Relaxed structures: TaTi2O6

Films of TaTi2O6 with (001) faces were cut to different thicknesses. Each has the bulk's composition, and bare surfaces. The in-plane lattice was held at the bulk's, and all atoms relaxed.

TaTi2O6 (P42/mnm), spin-polarized, relaxed in r2SCAN+D3(BJ)-ATM:
{"group": "P4_2/mnm", "cell": {"a": 4.682, "c": 8.967}, "sites": [["O", "4f", 0.2009, 0.7991, 0.5], ["O", "8j", 0.1991, 0.8009, 0.1649], ["Ta", "2a", 0, 0, 0], ["Ti", "4e", 0, 0, 0.3382]]}

The (001) surface of TaTi2O6 (P42/mnm), 4.5 Å film, spin-polarized, relaxed in r2SCAN:
9
Lattice="4.6911 0 0 0 4.6911 0 0 0 15.9811" pbc="T T F"
O 3.678 1.013 6.576
O 1.013 3.678 6.576
Ti 2.346 2.346 6.683
Ta 0 0 7.991
O 1.386 1.386 7.991
O 3.305 3.305 7.991
Ti 2.346 2.346 9.299
O 3.678 1.013 9.405
O 1.013 3.678 9.405

The (001) surface of TaTi2O6 (P42/mnm), 4.5 Å film, spin-polarized, relaxed in PBEsol:
9
Lattice="4.6753 0 0 0 4.6753 0 0 0 15.9811" pbc="T T F"
O 3.666 1.009 6.576
O 1.009 3.666 6.576
Ti 2.338 2.338 6.686
Ta 0 0 7.991
O 1.383 1.383 7.991
O 3.292 3.292 7.991
Ti 2.338 2.338 9.296
O 3.666 1.009 9.406
O 1.009 3.666 9.406

The (001) surface of TaTi2O6 (P42/mnm), 4.5 Å film, spin-polarized, relaxed in r2SCAN+D3(BJ)-ATM:
9
Lattice="4.6827 0 0 0 4.6827 0 0 0 15.9811" pbc="T T F"
O 3.673 1.01 6.574
O 1.01 3.673 6.574
Ti 2.341 2.341 6.681
Ta 0 0 7.991
O 1.384 1.384 7.991
O 3.299 3.299 7.991
Ti 2.341 2.341 9.3
O 3.673 1.01 9.408
O 1.01 3.673 9.408

The (001) surface of TaTi2O6 (P42/mnm), 8.9 Å film, spin-polarized, relaxed in r2SCAN:
18
Lattice="4.6911 0 0 0 4.6911 0 0 0 20.4461" pbc="T T F"
O 3.675 1.017 6.492
O 1.017 3.675 6.492
Ti 2.346 2.346 6.831
Ta 0 0 7.738
O 1.37 1.37 8.099
O 3.322 3.322 8.099
O 3.767 0.924 9.423
O 0.924 3.767 9.423
Ti 2.346 2.346 9.624
Ti 0 0 10.823
O 1.422 1.422 11.023
O 3.269 3.269 11.023
O 3.715 0.976 12.347
O 0.976 3.715 12.347
Ta 2.346 2.346 12.709
Ti 0 0 13.615
O 1.329 1.329 13.954
O 3.362 3.362 13.954

The (001) surface of TaTi2O6 (P42/mnm), 8.9 Å film, spin-polarized, relaxed in PBEsol:
18
Lattice="4.6753 0 0 0 4.6753 0 0 0 20.4461" pbc="T T F"
O 3.651 1.025 6.485
O 1.025 3.651 6.485
Ti 2.338 2.338 6.872
Ta 0 0 7.734
O 1.367 1.367 8.111
O 3.308 3.308 8.111
O 3.751 0.925 9.399
O 0.925 3.751 9.399
Ti 2.338 2.338 9.641
Ti 0 0 10.805
O 1.413 1.413 11.047
O 3.262 3.262 11.047
O 3.705 0.97 12.335
O 0.97 3.705 12.335
Ta 2.338 2.338 12.712
Ti 0 0 13.575
O 1.313 1.313 13.961
O 3.362 3.362 13.961

The (001) surface of TaTi2O6 (P42/mnm), 8.9 Å film, spin-polarized, relaxed in r2SCAN+D3(BJ)-ATM:
18
Lattice="4.6827 0 0 0 4.6827 0 0 0 20.4461" pbc="T T F"
O 3.668 1.015 6.49
O 1.015 3.668 6.49
Ti 2.341 2.341 6.833
Ta 0 0 7.739
O 1.367 1.367 8.103
O 3.315 3.315 8.103
O 3.759 0.923 9.422
O 0.923 3.759 9.422
Ti 2.341 2.341 9.625
Ti 0 0 10.821
O 1.418 1.418 11.024
O 3.265 3.265 11.024
O 3.709 0.974 12.343
O 0.974 3.709 12.343
Ta 2.341 2.341 12.707
Ti 0 0 13.613
O 1.327 1.327 13.956
O 3.356 3.356 13.956

The (001) surface of TaTi2O6 (P42/mnm), 13.4 Å film, spin-polarized, relaxed in r2SCAN:
27
Lattice="4.6911 0 0 0 4.6911 0 0 0 24.911" pbc="T T F"
O 3.68 1.011 6.5
O 1.011 3.68 6.5
Ti 2.346 2.346 6.777
Ta 0 0 7.769
O 1.378 1.378 8.06
O 3.314 3.314 8.06
O 3.778 0.913 9.449
O 0.913 3.778 9.449
Ti 2.346 2.346 9.503
Ti 0 0 10.898
O 1.42 1.42 10.979
O 3.271 3.271 10.979
O 3.773 0.918 12.455
Ta 2.346 2.346 12.455
O 0.918 3.773 12.455
O 1.42 1.42 13.932
O 3.271 3.271 13.932
Ti 0 0 14.013
Ti 2.346 2.346 15.408
O 3.778 0.913 15.462
O 0.913 3.778 15.462
O 1.378 1.378 16.851
O 3.314 3.314 16.851
Ta 0 0 17.142
Ti 2.346 2.346 18.134
O 3.68 1.011 18.411
O 1.011 3.68 18.411

The (001) surface of TaTi2O6 (P42/mnm), 13.4 Å film, spin-polarized, relaxed in PBEsol (doubtful):
27
Lattice="4.6753 0 0 0 4.6753 0 0 0 24.911" pbc="T T F"
O 3.658 1.018 6.518
O 1.018 3.658 6.518
Ti 2.338 2.338 6.85
Ta 0 0 7.777
O 1.368 1.368 8.105
O 3.308 3.308 8.105
O 3.762 0.913 9.467
Ti 2.338 2.338 9.541
O 0.913 3.762 9.467
Ti 0 0 10.9
O 1.397 1.397 10.992
O 3.278 3.278 10.992
O 3.761 0.914 12.455
Ta 2.338 2.338 12.455
O 0.914 3.761 12.455
O 1.397 1.397 13.919
O 3.278 3.278 13.919
Ti 0 0 14.011
O 3.762 0.913 15.444
Ti 2.338 2.338 15.37
O 0.913 3.762 15.444
O 1.368 1.368 16.806
O 3.308 3.308 16.806
Ta 0 0 17.134
Ti 2.338 2.338 18.061
O 3.658 1.018 18.393
O 1.018 3.658 18.393

The (001) surface of TaTi2O6 (P42/mnm), 13.4 Å film, spin-polarized, relaxed in r2SCAN+D3(BJ)-ATM:
27
Lattice="4.6827 0 0 0 4.6827 0 0 0 24.911" pbc="T T F"
O 3.674 1.009 6.501
O 1.009 3.674 6.501
Ti 2.341 2.341 6.781
Ta 0 0 7.773
O 1.375 1.375 8.066
O 3.307 3.307 8.066
O 3.77 0.912 9.452
Ti 2.341 2.341 9.507
O 0.912 3.77 9.452
Ti 0 0 10.9
O 1.416 1.416 10.98
O 3.267 3.267 10.98
O 3.766 0.916 12.455
Ta 2.341 2.341 12.455
O 0.916 3.766 12.455
O 1.416 1.416 13.931
O 3.267 3.267 13.931
Ti 0 0 14.011
Ti 2.341 2.341 15.404
O 3.77 0.912 15.459
O 0.912 3.77 15.459
O 1.375 1.375 16.845
O 3.307 3.307 16.845
Ta 0 0 17.138
Ti 2.341 2.341 18.13
O 3.674 1.009 18.41
O 1.009 3.674 18.41

The (001) surface of TaTi2O6 (P42/mnm), 17.9 Å film, spin-polarized, relaxed in r2SCAN:
36
Lattice="4.6911 0 0 0 4.6911 0 0 0 29.3759" pbc="T T F"
O 3.674 1.018 6.463
O 1.018 3.674 6.463
Ti 2.346 2.346 6.809
Ta 0 0 7.676
O 1.345 1.345 8.093
O 3.346 3.346 8.093
O 3.768 0.923 9.466
Ti 2.346 2.346 9.504
O 0.923 3.768 9.466
Ti 0 0 10.789
O 1.384 1.384 11.055
O 3.308 3.308 11.055
Ta 2.346 2.346 12.448
O 3.769 0.922 12.479
O 0.922 3.769 12.479
Ti 0 0 13.882
O 1.424 1.424 13.982
O 3.267 3.267 13.982
O 3.769 0.922 15.394
O 0.922 3.769 15.394
Ti 2.346 2.346 15.494
Ta 0 0 16.928
O 1.424 1.424 16.897
O 3.267 3.267 16.897
O 3.729 0.962 18.321
O 0.962 3.729 18.321
Ti 2.346 2.346 18.587
Ti 0 0 19.872
O 1.422 1.422 19.91
O 3.269 3.269 19.91
O 3.691 1 21.283
O 1 3.691 21.283
Ta 2.346 2.346 21.699
Ti 0 0 22.567
O 1.328 1.328 22.913
O 3.363 3.363 22.913

The (001) surface of TaTi2O6 (P42/mnm), 17.9 Å film, spin-polarized, relaxed in PBEsol:
36
Lattice="4.6753 0 0 0 4.6753 0 0 0 29.3759" pbc="T T F"
O 3.641 1.035 6.505
O 1.035 3.641 6.505
Ti 2.338 2.338 6.927
Ta 0 0 7.713
O 1.336 1.336 8.171
O 3.339 3.339 8.171
O 3.752 0.924 9.473
Ti 2.338 2.338 9.539
O 0.924 3.752 9.473
Ti 0 0 10.808
O 1.375 1.375 11.066
O 3.301 3.301 11.066
O 3.758 0.917 12.475
Ta 2.338 2.338 12.46
O 0.917 3.758 12.475
Ti 0 0 13.888
O 1.416 1.416 13.991
O 3.259 3.259 13.991
O 3.754 0.922 15.385
O 0.922 3.754 15.385
Ti 2.338 2.338 15.488
Ta 0 0 16.916
O 1.42 1.42 16.901
O 3.255 3.255 16.901
O 3.712 0.963 18.31
O 0.963 3.712 18.31
Ti 2.338 2.338 18.568
Ti 0 0 19.837
O 1.414 1.414 19.903
O 3.261 3.261 19.903
O 3.674 1.001 21.205
O 1.001 3.674 21.205
Ta 2.338 2.338 21.663
Ti 0 0 22.449
O 1.303 1.303 22.871
O 3.372 3.372 22.871

The (001) surface of TaTi2O6 (P42/mnm), 17.9 Å film, spin-polarized, relaxed in r2SCAN+D3(BJ)-ATM (doubtful):
36
Lattice="4.6827 0 0 0 4.6827 0 0 0 29.3759" pbc="T T F"
O 3.673 1.01 6.471
O 1.01 3.673 6.471
Ti 2.341 2.341 6.772
Ta 0 0 7.73
O 1.373 1.373 8.053
O 3.31 3.31 8.053
O 3.77 0.913 9.426
O 0.913 3.77 9.426
Ti 2.341 2.341 9.507
Ti 0 0 10.832
O 1.417 1.417 10.985
O 3.265 3.265 10.985
O 3.767 0.916 12.439
O 0.916 3.767 12.439
Ta 2.341 2.341 12.476
Ti 0 0 13.878
O 1.425 1.425 13.956
O 3.258 3.258 13.956
O 3.767 0.916 15.42
O 0.916 3.767 15.42
Ti 2.341 2.341 15.498
Ta 0 0 16.9
O 1.425 1.425 16.937
O 3.258 3.258 16.937
O 3.759 0.924 18.391
O 0.924 3.759 18.391
Ti 2.341 2.341 18.544
Ti 0 0 19.869
O 1.428 1.428 19.95
O 3.255 3.255 19.95
O 3.714 0.969 21.323
O 0.969 3.714 21.323
Ta 2.341 2.341 21.646
Ti 0 0 22.604
O 1.331 1.331 22.905
O 3.351 3.351 22.905
